Relaxed structures from a DFT study of an O vacancy in a stack of amorphous HfO2 between TaN(001) electrodes with 4.8 more O per nm²

They can include metastable forms and reference structures, such as a clean host or a free molecule. Learned potentials proposed many of the starting structures, and made any amorphous part.

A periodic cell (Hf57N65O125Ta65, net moment 1 μB), relaxed in HSE06:
312
Lattice="11.2093 0 0 0 11.2093 0 -0.2153 0.2225 28.7962" pbc="T T T"
Ta 10.913 0.148 0.032
Ta 3.619 1.043 0.006
Ta 1.279 2.627 0.03
Ta 5.374 3.774 0.039
Ta 2.054 9.817 0.038
N 5.942 1.301 0.126
Ta 7.929 1.842 0.08
N 3.349 3.214 0.084
N 5.144 5.774 0.082
Ta 7.423 6.191 0.147
N 4.225 10.157 0.13
N 8.385 10.8 0.119
Ta 9.786 4.277 0.178
N 0.686 4.84 0.24
N 6.928 8.297 0.25
N 11.137 9.217 0.182
N 9.449 6.581 0.267
N 2.384 7.657 0.26
N 2.955 5.413 1.518
Ta 1.69 0.598 2.045
N 3.834 1.238 2.131
Ta 10.214 2.435 2.146
Ta 7.787 3.981 2.055
N 0.318 7.047 2.087
N 4.669 7.948 2.138
N 9.094 8.731 2.071
N 6.274 10.411 2.098
N 8.156 1.738 2.206
N 5.554 3.568 2.167
N 10.644 0.139 2.283
N 1.18 2.795 2.271
Ta 3.295 3.423 2.289
Ta 0.967 4.994 2.299
Ta 4.93 5.727 2.346
N 7.133 6.137 2.334
Ta 6.933 8.4 2.339
N 2.1 9.544 2.267
Ta 4.104 10.229 2.31
Ta 8.429 10.71 2.27
Ta 6.001 1.333 2.354
Ta 9.314 6.632 2.395
Ta 2.514 7.326 2.361
Ta 0.016 9.193 2.382
N 9.924 4.557 2.47
N 1.721 0.681 4.211
Ta 3.837 0.898 4.266
N 10.16 2.212 4.332
Ta 5.376 3.691 4.329
N 7.593 3.991 4.324
Ta 0.369 7.134 4.326
Ta 4.551 7.76 4.349
Ta 7.953 1.804 4.39
Ta 8.856 8.684 4.367
Ta 6.396 10.625 4.395
N 8.644 10.894 4.426
Ta 10.829 0.131 4.514
Ta 1.116 2.674 4.495
N 3.283 3.104 4.529
N 0.72 4.917 4.514
Ta 2.913 5.353 4.501
Ta 7.406 6.22 4.471
N 2.423 7.617 4.547
Ta 1.924 9.774 4.478
N 4.208 9.978 4.539
N 5.822 1.577 4.603
N 5.186 5.763 4.611
N 9.549 6.602 4.623
N 6.669 8.36 4.576
Ta 9.802 4.44 4.664
N 10.99 9.187 4.651
Ta 1.513 0.637 6.494
N 3.604 1.011 6.469
N 8.009 1.795 6.603
Ta 10.189 2.504 6.554
N 5.608 3.693 6.603
Ta 7.799 3.989 6.597
N 4.607 8.019 6.565
N 8.887 8.767 6.629
N 6.362 10.607 6.56
Ta 8.492 10.795 6.617
N 10.557 0.227 6.717
N 1.204 2.763 6.701
Ta 0.652 4.795 6.698
N 2.817 5.268 6.676
N 7.197 6.196 6.676
N 0.377 7.019 6.678
Ta 2.599 7.435 6.71
N 2.091 9.632 6.669
Ta 5.705 1.489 6.778
Ta 3.453 3.132 6.77
Ta 9.359 6.773 6.818
Ta 6.673 8.38 6.833
Ta 4.253 10.195 6.815
Ta 4.998 5.819 6.872
Ta 11.091 9.187 6.907
N 9.805 4.639 7.012
N 1.616 0.6 8.673
N 10.242 2.35 8.669
N 8.501 10.891 8.741
Ta 3.799 0.948 8.774
Ta 8.16 2.137 8.759
N 7.661 4.131 8.777
N 0.753 4.925 8.79
N 2.446 7.45 8.806
Ta 4.591 7.822 8.84
Ta 6.403 10.364 8.772
Ta 10.656 11.246 8.842
N 6.013 1.491 8.924
N 3.063 3.059 8.863
Ta 5.237 3.697 8.868
Ta 7.376 6.211 8.879
Ta 0.258 7.213 8.922
Ta 1.837 9.65 8.896
Ta 2.927 5.203 8.977
N 9.393 6.726 8.997
N 6.98 8.333 9.028
N 4.109 9.961 8.965
N 5.092 5.768 9.125
N 10.823 9.209 9.19
Ta 9.867 4.461 9.343
Ta 1.011 2.557 9.464
Ta 8.848 8.948 9.882
O -0.076 0.917 10.562
O 6.169 10.565 10.746
O 7.988 2.206 10.763
O 11.115 3.578 10.804
O 4.033 0.76 10.875
O 5.139 3.429 10.872
O 2.974 5.147 10.905
O 7.076 5.871 10.86
O 2.13 9.59 10.894
O 0.625 7.061 10.986
O 4.608 7.849 10.962
O 1.929 2.247 11.13
O 9.585 5.22 11.147
Hf 6.037 1.365 11.191
O 9.078 10.31 11.195
Hf 5.137 5.89 11.498
O 8.572 7.989 11.546
Hf 4.188 9.864 11.473
Hf 0.542 5.243 12.027
Hf 3.451 3.045 12.288
Hf 0.726 0.946 12.39
Hf 8.413 6.168 12.5
Hf 1.24 8.49 12.48
Hf 8.697 2.55 12.655
O 0.183 10.252 12.715
O 7.418 1.045 12.857
O 5.11 2.066 12.997
O 6.363 6.684 13.037
Hf 9.306 9.547 13
O 7.688 4.252 13.06
O 4.368 4.816 13.088
O 5.209 10.46 13.072
O 1.847 4.081 13.154
O 10.46 7.942 13.247
O 3.048 9.102 13.223
O 10.466 1.882 13.324
O 2.457 1.341 13.391
O 1.563 6.574 13.379
O 10.416 5.376 13.531
Hf 5.872 0.635 14.164
O 7.656 9.015 14.205
Hf 2.959 5.234 14.544
O 9.468 10.794 14.633
O 4.178 6.994 14.672
O 8.484 2.622 14.775
O 8.306 6.273 14.8
Hf 6.236 7.581 14.804
Hf 11.055 6.783 14.901
O 1.145 8.574 14.926
Hf 7.359 4.323 15.102
O 3.312 3.237 15.16
O 0.591 0.532 15.305
Hf 3.218 8.619 15.31
Hf 2.483 1.267 15.403
O 4.403 0.706 15.596
Hf 9.915 1.459 15.602
O 5.109 9.269 15.706
O 6.987 0.162 15.801
O 1.552 6.09 15.867
O 9.938 8.342 15.882
O 6.128 3.109 16.113
O 6.208 5.913 16.098
Hf 8.274 9.799 16.074
Hf 0.283 9.881 16.176
O 11.024 2.971 16.312
O 2.459 10.345 16.501
O 7.251 8.102 16.646
O 3.69 5.171 16.806
O 10.46 5.83 16.838
O 8.359 4.409 16.909
Hf 8.543 6.562 16.915
Hf 4.282 3.269 17.024
Hf 5.402 10.801 17.11
O 9.824 10.827 17.052
O 3.404 7.69 17.238
O 2.614 2.073 17.264
O 8.935 1.859 17.536
Hf 10.283 3.971 17.769
O 5.339 1.589 17.919
Hf 2.045 6.233 17.85
Hf 5.166 6.453 17.866
O 0.72 8.985 17.941
O 7.119 10.181 17.958
Hf 7.186 2.738 18.096
O 0.785 0.582 18.162
O 9.304 7.815 18.361
O 5.667 4.32 18.486
O 1.218 4.4 18.565
O 7.287 6.365 18.678
Hf 2.198 10.361 18.72
O 4.361 10.592 18.866
Hf 10.113 0.409 18.969
Hf 1.658 2.345 19.016
O 10.82 2.474 19.181
O 3.664 5.964 19.188
O 5.5 8.11 19.164
Hf 7.525 8.572 19.199
O 3.611 3.09 19.273
O 8.429 3.733 19.377
O 0.878 6.866 19.503
Hf 10.747 8.452 19.609
O 9.153 9.943 19.682
O 6.819 1.495 19.797
Hf 4.684 1.327 19.914
O 2.627 0.832 20.013
O 0.464 10.285 20.079
O 2.684 9.089 20.215
O 10.246 5.043 20.257
Hf 4.506 4.538 20.38
Hf 8.105 5.463 20.42
O 9.263 1.228 20.68
O 8.467 7.421 20.768
Hf 4.652 9.138 20.811
Hf 10.005 3.074 20.989
Hf 1.078 5.46 21.012
O 6.922 9.43 21.087
Hf 7.519 0.309 21.349
O 0.895 3.14 21.339
O 6.285 5.01 21.288
O 5.241 11.269 21.436
O 4.928 2.774 21.462
O 3.018 5.006 21.64
O 4.639 7.46 21.819
O 10.836 8.493 21.756
Hf 1.473 9.695 21.893
O 8.494 4.134 22.1
O 1.802 7.198 22.126
O 3.401 9.987 22.429
Hf 8.499 8.546 22.501
O 0.517 0.21 22.604
O 8.904 10.538 22.611
O 7.194 1.656 22.726
O 0.059 5.345 22.709
Hf 6.288 3.507 22.868
Hf 3.629 6.428 23.134
O 9.291 6.796 23.132
Hf 4.358 0.252 23.422
Hf 0.991 2.358 23.367
Hf 0.188 7.343 23.506
O 4.775 4.713 23.838
Hf 9.443 4.818 23.792
O 2.735 1.351 23.914
O 1.223 9.176 23.989
O 6.205 10.802 24.041
Hf 10.385 10.809 24.01
O 7.298 8.262 24.113
O 5.258 2.113 24.316
O 2.085 3.793 24.34
O 9.901 8.844 24.322
O 4.462 7.922 24.519
O 7.542 3.329 24.585
O 10.754 3.433 24.593
O 2.02 6.677 24.581
O 9.087 0.968 24.739
O 7.955 5.637 24.834
O 0.436 1.066 25.01
Hf 7.12 1.274 25.007
O 10.595 6.154 25.086
O 3.749 10.382 25.094
Hf 5.996 9.262 25.35
Hf 3.909 3.417 25.377
Hf 8.754 7.426 25.48
Hf 2.764 8.412 25.485
Hf 0.944 4.875 25.731
Hf 2.18 0.415 25.924
Hf 10.089 2.173 26.303
Hf 7.445 4.399 26.409
O 2.855 4.775 26.522
O 7.844 8.995 26.524
O 3.523 1.732 26.613
O 6.33 11.158 26.55
O 7.901 2.158 26.797
O 5.405 3.881 26.761
O 9.457 4.254 26.82
O 1.887 9.753 26.786
O 0.681 3.173 26.865
O 10.238 0.277 26.968
O 7.369 6.404 26.984
O 3.496 7.28 27.022
O 1.006 6.549 27.08
O 10.023 8 27.057
O 5.176 9.035 27.174
N 1.471 0.832 27.931
Ta 2.633 5.888 28.247
Ta 8.729 8.946 28.36
Ta 6.104 10.55 28.376
Ta -0.006 7.347 28.59
N 9.963 2.386 28.745
N 7.327 4.169 28.651
Ta 4.345 8.046 28.713

A periodic cell (Hf57N65O126Ta65), relaxed in HSE06:
313
Lattice="11.2093 0 0 0 11.2093 0 -0.2153 0.2225 28.7962" pbc="T T T"
Ta 3.576 1.075 0.019
Ta 2.016 9.807 0.041
Ta 10.893 0.182 0.05
N 5.877 1.288 0.128
Ta 7.904 1.939 0.092
N 10.185 2.258 0.123
Ta 1.243 2.64 0.055
N 3.326 3.187 0.144
Ta 5.53 3.525 0.057
Ta 9.664 4.344 0.145
Ta 7.177 6.29 0.072
N 5.102 5.733 0.169
N 9.34 6.545 0.231
N 6.843 8.361 0.244
N 11.097 9.252 0.194
N 4.195 10.166 0.158
N 8.352 10.781 0.154
N 0.625 4.848 0.261
N 2.369 7.647 0.273
N 2.93 5.399 1.539
Ta 1.666 0.602 2.068
Ta 7.75 3.938 2.092
N 0.27 7.05 2.072
N 4.623 7.965 2.138
N 9.043 8.701 2.052
N 3.784 1.239 2.164
N 8.075 1.697 2.237
N 5.509 3.58 2.231
N 6.246 10.42 2.162
Ta 8.4 10.684 2.248
N 10.604 0.148 2.309
Ta 10.082 2.403 2.317
N 1.113 2.782 2.272
Ta 3.25 3.423 2.313
Ta 0.937 4.994 2.297
N 7.102 6.125 2.287
N 2.06 9.543 2.272
Ta 4.071 10.221 2.332
Ta 5.933 1.323 2.372
N 9.914 4.544 2.405
Ta 4.891 5.745 2.372
Ta 9.272 6.635 2.404
Ta 2.48 7.323 2.359
Ta 6.871 8.397 2.372
Ta 11.185 9.205 2.393
N 1.662 0.685 4.232
Ta 3.771 0.862 4.295
N 7.525 3.967 4.327
Ta 0.329 7.119 4.314
Ta 4.546 7.749 4.349
Ta 7.886 1.778 4.416
N 10.139 2.209 4.387
Ta 5.31 3.71 4.379
Ta 8.815 8.68 4.354
Ta 6.351 10.617 4.434
N 8.6 10.887 4.42
Ta 10.805 0.094 4.541
Ta 1.148 2.732 4.491
N 3.265 3.082 4.546
N 0.654 4.924 4.51
Ta 2.858 5.342 4.526
Ta 7.356 6.204 4.47
Ta 1.892 9.753 4.484
N 5.754 1.564 4.612
Ta 9.739 4.438 4.618
N 9.509 6.608 4.634
N 2.408 7.601 4.556
N 6.647 8.363 4.611
N 4.168 9.955 4.564
N 5.131 5.762 4.664
N 10.95 9.164 4.66
Ta 1.475 0.642 6.512
N 3.566 0.998 6.491
Ta 10.162 2.48 6.542
N 7.974 1.797 6.629
N 5.58 3.683 6.638
Ta 7.771 3.992 6.576
N 4.564 7.994 6.589
N 8.846 8.766 6.622
N 6.322 10.605 6.594
Ta 8.45 10.784 6.619
N 10.518 0.21 6.732
N 1.16 2.754 6.738
Ta 0.622 4.789 6.698
N 2.78 5.28 6.695
N 7.161 6.191 6.667
N 0.34 7.01 6.675
Ta 2.55 7.464 6.738
N 2.06 9.642 6.679
Ta 5.663 1.495 6.795
Ta 3.413 3.123 6.775
Ta 9.311 6.783 6.816
Ta 4.22 10.177 6.828
N 9.772 4.621 6.948
Ta 4.971 5.797 6.925
Ta 6.623 8.365 6.854
Ta 11.068 9.177 6.912
N 1.588 0.587 8.688
N 10.205 2.34 8.658
N 8.468 10.89 8.746
Ta 3.779 0.954 8.789
Ta 8.133 2.141 8.771
N 7.642 4.127 8.767
N 0.693 4.933 8.791
N 2.416 7.443 8.846
Ta 6.385 10.357 8.788
N 5.986 1.495 8.936
N 3.039 3.049 8.87
Ta 5.204 3.701 8.897
Ta 7.352 6.205 8.884
Ta 0.246 7.216 8.931
Ta 4.551 7.814 8.871
Ta 1.815 9.641 8.91
Ta 10.613 11.236 8.851
Ta 2.867 5.192 8.981
N 9.377 6.714 8.967
N 6.962 8.33 9.038
N 4.087 9.963 8.977
N 5.043 5.768 9.203
N 10.803 9.207 9.192
Ta 9.849 4.465 9.344
Ta 0.974 2.523 9.47
Ta 8.83 8.938 9.878
O 11.105 0.897 10.567
O 7.98 2.207 10.755
O 11.051 3.522 10.803
O 6.157 10.566 10.752
O 4.024 0.776 10.888
O 5.123 3.433 10.875
O 2.717 5.036 10.907
O 7.144 5.866 10.868
O 2.123 9.613 10.912
O 0.624 7.086 10.982
O 4.62 7.86 10.997
O 1.895 2.224 11.135
O 9.664 5.283 11.11
Hf 6.03 1.369 11.213
O 9.058 10.313 11.181
Hf 5.242 5.936 11.528
O 8.568 7.991 11.529
Hf 4.183 9.885 11.504
Hf 0.645 5.214 11.958
Hf 3.43 3.043 12.281
Hf 0.746 0.893 12.388
Hf 8.547 6.179 12.528
Hf 1.254 8.466 12.491
Hf 8.754 2.545 12.631
O 0.162 10.201 12.702
O 7.439 1.071 12.848
O 5.126 2.119 12.995
O 7.771 4.262 13.032
O 4.351 4.848 13.022
Hf 9.31 9.533 12.976
O 6.448 6.672 13.051
O 5.218 10.552 13.071
O 1.851 4.046 13.199
O 10.414 7.877 13.233
O 3.079 9.102 13.215
O 10.506 1.851 13.318
O 1.598 6.552 13.345
O 2.484 1.305 13.366
O 10.475 5.328 13.493
Hf 5.9 0.711 14.181
O 7.682 8.983 14.201
Hf 2.991 5.217 14.537
O 4.229 6.979 14.644
O 9.459 10.79 14.587
O 8.536 2.612 14.745
O 8.405 6.246 14.802
Hf 6.274 7.567 14.818
Hf 11.07 6.728 14.879
O 1.165 8.552 14.867
O 3.365 3.208 15.112
Hf 7.422 4.308 15.073
O 0.623 0.478 15.242
Hf 3.251 8.586 15.306
Hf 2.507 1.229 15.378
O 4.426 0.68 15.594
Hf 9.959 1.433 15.571
O 5.151 9.234 15.7
O 7.017 0.149 15.785
O 1.597 6.103 15.837
O 9.981 8.324 15.896
O 6.165 3.078 16.035
Hf 8.308 9.789 16.044
O 6.27 5.896 16.075
Hf 0.329 9.842 16.152
O 11.082 2.912 16.314
O 2.497 10.314 16.462
O 7.321 8.084 16.671
O 3.731 5.145 16.758
O 10.504 5.764 16.787
O 8.391 4.373 16.896
Hf 8.598 6.516 16.915
Hf 4.327 3.24 16.971
O 9.869 10.809 16.99
Hf 5.449 10.779 17.097
O 2.657 2.052 17.22
O 3.448 7.662 17.212
O 8.972 1.833 17.5
Hf 10.328 3.922 17.768
Hf 2.095 6.195 17.827
O 5.376 1.57 17.873
Hf 5.22 6.421 17.852
O 0.795 8.936 17.904
O 7.178 10.181 17.95
O 0.826 0.544 18.097
Hf 7.222 2.733 18.066
O 5.704 4.291 18.43
O 9.389 7.64 18.42
O 1.234 4.351 18.477
O 7.307 6.325 18.658
Hf 2.248 10.341 18.7
O 4.405 10.598 18.846
Hf 10.148 0.353 18.912
Hf 1.683 2.323 18.955
O 5.553 8.093 19.123
O 10.863 2.417 19.201
O 3.633 3.087 19.23
O 3.713 5.934 19.153
Hf 7.59 8.525 19.151
O 8.487 3.701 19.353
O 0.96 6.801 19.479
Hf 10.859 8.409 19.57
O 9.272 9.829 19.581
O 6.767 1.609 19.793
Hf 4.677 1.337 19.875
O 2.642 0.825 19.971
O 0.553 10.252 20.053
O 2.78 9.062 20.18
O 10.293 5.003 20.266
Hf 4.537 4.514 20.36
Hf 8.177 5.43 20.399
O 9.154 1.188 20.471
O 8.412 7.388 20.803
Hf 4.748 9.119 20.793
Hf 10.003 2.959 21.017
Hf 1.094 5.404 21.016
O 6.964 9.48 20.993
O 6.331 4.955 21.248
Hf 7.437 0.385 21.307
O 0.968 3.219 21.308
O 5.266 11.312 21.411
O 4.888 2.772 21.476
O 3.083 5.006 21.634
O 10.907 8.464 21.705
O 4.729 7.454 21.816
Hf 1.612 9.624 21.875
O 8.577 4.204 22.125
O 1.88 7.162 22.091
Hf 8.609 8.636 22.4
O 3.531 9.959 22.406
O 8.886 10.645 22.433
O 0.852 11.328 22.618
O 7.21 1.717 22.731
O 10.361 1.967 22.714
O 0.082 5.375 22.722
Hf 6.285 3.53 22.855
Hf 3.691 6.415 23.119
O 9.379 6.937 23.201
Hf 1.064 2.395 23.317
Hf 4.368 0.274 23.424
Hf 0.323 7.37 23.473
Hf 10.336 11.187 23.712
Hf 9.459 4.943 23.832
O 4.805 4.734 23.856
O 2.81 1.451 23.978
O 7.43 8.434 24.039
O 1.489 9.02 23.956
O 6.207 10.867 24.07
O 10.055 9.117 24.197
O 5.281 2.159 24.327
O 2.108 3.845 24.359
O 4.572 7.963 24.536
O 7.54 3.503 24.584
O 2.148 6.623 24.6
O 10.763 3.609 24.663
O 9.025 1.046 24.817
O 0.44 1.153 24.991
O 8.144 5.852 25.037
Hf 7.092 1.362 25.063
O 10.724 6.294 25.086
O 3.723 10.43 25.074
Hf 8.994 7.698 25.338
Hf 6.068 9.275 25.328
Hf 3.892 3.39 25.381
Hf 2.851 8.442 25.475
Hf 0.996 4.94 25.724
Hf 2.143 0.429 25.922
Hf 10.075 2.29 26.274
Hf 7.395 4.522 26.418
O 7.866 8.959 26.546
O 3.495 1.731 26.641
O 2.887 4.755 26.597
O 6.38 11.207 26.563
O 7.889 2.281 26.828
O 5.422 3.798 26.787
O 1.904 9.756 26.792
O 0.656 3.219 26.908
O 9.424 4.348 26.898
O 10.221 0.459 27.018
O 6.851 6.411 27.015
O 1.058 6.546 27.122
O 3.558 7.284 27.071
O 10.072 8.039 27.068
O 5.146 9.134 27.133
N 1.452 0.839 27.947
Ta 2.682 5.893 28.274
Ta 8.749 8.894 28.398
Ta 6.07 10.605 28.369
Ta -0.003 7.326 28.624
N 7.351 4.323 28.676
Ta 4.374 8.129 28.707
